Relaxed surfaces of MoRu2 (Cmcm)

Miller indices refer to the conventional cell with roughly a = 8.2 Å, b = 4.7 Å, c = 4.4 Å. A slab's termination, or an adsorbate's site, needn't be the most stable one. Unless it was free, the lattice is the bulk crystal's, which may come from another functional.

A (001) slab (4 Mo and 8 Ru atoms), relaxed in r2SCAN:
12
Lattice="4.747 0 0 -2.3735 4.1325 0 0 0 21.0885" pbc="T T F"
Mo 1.565 0 7.382
Ru 3.952 1.372 7.361
Ru 1.578 2.76 7.361
Mo 3.217 0 9.415
Ru 0.809 1.383 9.385
Ru -1.564 2.75 9.385
Mo 1.53 0 11.674
Ru 3.938 1.383 11.704
Ru 1.564 2.75 11.704
Mo 3.182 0 13.707
Ru 0.795 1.372 13.727
Ru -1.578 2.76 13.727

A (001) slab with H2O added as an adsorbate (2 H, 12 Mo, 1 O and 24 Ru atoms), relaxed in r2SCAN with the first 18 atoms held:
39
Lattice="-7.1205 4.1325 0 -7.1205 -4.1325 0 0 0 21.0885" pbc="T T F"
Ru -7.916 -2.76 6.111
Ru -10.289 -1.372 6.111
Ru -5.542 -1.372 6.111
Mo -12.676 0 6.132
Mo -7.929 0 6.132
Mo -3.182 0 6.132
Ru -10.289 1.372 6.111
Ru -5.542 1.372 6.111
Ru -7.916 2.76 6.111
Ru -6.311 -2.75 8.135
Ru -8.685 -1.383 8.135
Ru -3.938 -1.383 8.135
Ru -8.685 1.383 8.135
Ru -3.938 1.383 8.135
Ru -6.311 2.75 8.135
Mo -11.024 0 8.165
Mo -6.277 0 8.165
Mo -1.53 0 8.165
Ru -10.312 -1.381 10.449
Ru -5.567 -1.381 10.442
Mo -12.72 0.004 10.412
Mo -7.972 -0.002 10.423
Mo -3.219 0 10.431
Ru -10.311 1.381 10.448
Ru -5.564 1.382 10.446
Ru -7.942 -2.756 10.453
Ru -7.94 2.757 10.461
Ru -6.318 -2.761 12.465
Ru -8.703 -1.361 12.471
Ru -3.972 -1.376 12.466
Mo -11.065 0.002 12.458
Mo -6.315 0.002 12.459
Mo -1.559 0.001 12.519
Ru -8.703 1.363 12.474
Ru -3.969 1.37 12.468
Ru -6.318 2.758 12.465
O -1.649 -0.079 14.843
H -2.349 -0.722 15.03
H -7.94 3.619 15.088

A (001) slab with H2O added as an adsorbate (2 H, 12 Mo, 1 O and 24 Ru atoms), relaxed in r2SCAN with the first 18 atoms held:
39
Lattice="-7.1205 4.1325 0 -7.1205 -4.1325 0 0 0 21.0885" pbc="T T F"
Ru -7.916 -2.76 6.111
Ru -10.289 -1.372 6.111
Ru -5.542 -1.372 6.111
Mo -12.676 0 6.132
Mo -7.929 0 6.132
Mo -3.182 0 6.132
Ru -10.289 1.372 6.111
Ru -5.542 1.372 6.111
Ru -7.916 2.76 6.111
Ru -6.311 -2.75 8.135
Ru -8.685 -1.383 8.135
Ru -3.938 -1.383 8.135
Ru -8.685 1.383 8.135
Ru -3.938 1.383 8.135
Ru -6.311 2.75 8.135
Mo -11.024 0 8.165
Mo -6.277 0 8.165
Mo -1.53 0 8.165
Ru -10.309 -1.381 10.446
Mo -12.726 0.016 10.439
Mo -7.976 0.006 10.418
Mo -3.227 -0.004 10.417
Ru -10.315 1.385 10.445
Ru -5.563 1.388 10.448
Ru -7.941 2.756 10.446
Ru -7.931 -2.744 10.458
Ru -5.575 -1.383 10.456
Mo -11.063 -0.01 12.446
Ru -6.341 -2.74 12.525
Ru -8.722 -1.357 12.47
Ru -3.941 -1.356 12.47
Mo -6.317 0.016 12.454
Mo -1.586 -0.006 12.45
Ru -8.709 1.377 12.475
Ru -3.966 1.379 12.471
Ru -6.328 2.741 12.471
O -6.236 -2.84 14.875
H -13.23 0.347 15.037
H -5.38 -2.428 15.062

A (001) slab with NH3 added as an adsorbate (3 H, 12 Mo, 1 N and 24 Ru atoms), relaxed in r2SCAN with the first 18 atoms held:
40
Lattice="-7.1205 4.1325 0 -7.1205 -4.1325 0 0 0 21.0885" pbc="T T F"
Ru -7.916 -2.76 6.111
Ru -10.289 -1.372 6.111
Ru -5.542 -1.372 6.111
Mo -12.676 0 6.132
Mo -7.929 0 6.132
Mo -3.182 0 6.132
Ru -10.289 1.372 6.111
Ru -5.542 1.372 6.111
Ru -7.916 2.76 6.111
Ru -6.311 -2.75 8.135
Ru -8.685 -1.383 8.135
Ru -3.938 -1.383 8.135
Ru -8.685 1.383 8.135
Ru -3.938 1.383 8.135
Ru -6.311 2.75 8.135
Mo -11.024 0 8.165
Mo -6.277 0 8.165
Mo -1.53 0 8.165
Ru -10.309 -1.38 10.448
Ru -5.564 -1.381 10.444
Mo -12.719 0 10.41
Mo -7.969 0 10.42
Mo -3.217 0 10.432
Ru -10.309 1.38 10.448
Ru -5.564 1.381 10.444
Ru -7.942 -2.758 10.458
Ru -7.942 2.757 10.458
Ru -6.316 -2.758 12.464
Ru -8.701 -1.357 12.473
Ru -3.967 -1.372 12.467
Mo -11.063 0 12.458
Mo -6.312 0 12.461
Mo -1.556 -0.001 12.54
Ru -8.701 1.356 12.472
Ru -3.966 1.371 12.467
Ru -6.316 2.757 12.464
N -1.632 -0.01 14.842
H -2.131 -0.828 15.176
H -0.691 -0.028 15.222
H -2.106 0.819 15.187

A (001) slab with NH3 added as an adsorbate (3 H, 12 Mo, 1 N and 24 Ru atoms), relaxed in r2SCAN with the first 18 atoms held:
40
Lattice="-7.1205 4.1325 0 -7.1205 -4.1325 0 0 0 21.0885" pbc="T T F"
Ru -7.916 -2.76 6.111
Ru -10.289 -1.372 6.111
Ru -5.542 -1.372 6.111
Mo -12.676 0 6.132
Mo -7.929 0 6.132
Mo -3.182 0 6.132
Ru -10.289 1.372 6.111
Ru -5.542 1.372 6.111
Ru -7.916 2.76 6.111
Ru -6.311 -2.75 8.135
Ru -8.685 -1.383 8.135
Ru -3.938 -1.383 8.135
Ru -8.685 1.383 8.135
Ru -3.938 1.383 8.135
Ru -6.311 2.75 8.135
Mo -11.024 0 8.165
Mo -6.277 0 8.165
Mo -1.53 0 8.165
Ru -10.309 -1.379 10.442
Mo -12.727 0.017 10.44
Mo -7.977 0.01 10.413
Mo -3.229 -0.003 10.416
Ru -10.315 1.387 10.446
Ru -5.564 1.392 10.444
Ru -7.941 2.757 10.443
Ru -7.926 -2.741 10.458
Ru -5.577 -1.385 10.455
Mo -11.06 -0.01 12.443
Mo -6.321 0.017 12.449
Mo -1.59 -0.004 12.444
Ru -8.726 -1.354 12.469
Ru -3.936 -1.35 12.47
Ru -8.706 1.376 12.475
Ru -3.966 1.384 12.469
Ru -6.325 2.74 12.47
Ru -6.342 -2.729 12.555
N -6.262 -2.838 14.801
H -5.365 -2.511 15.147
H -13.525 0.344 15.126
H -6.99 -2.251 15.195
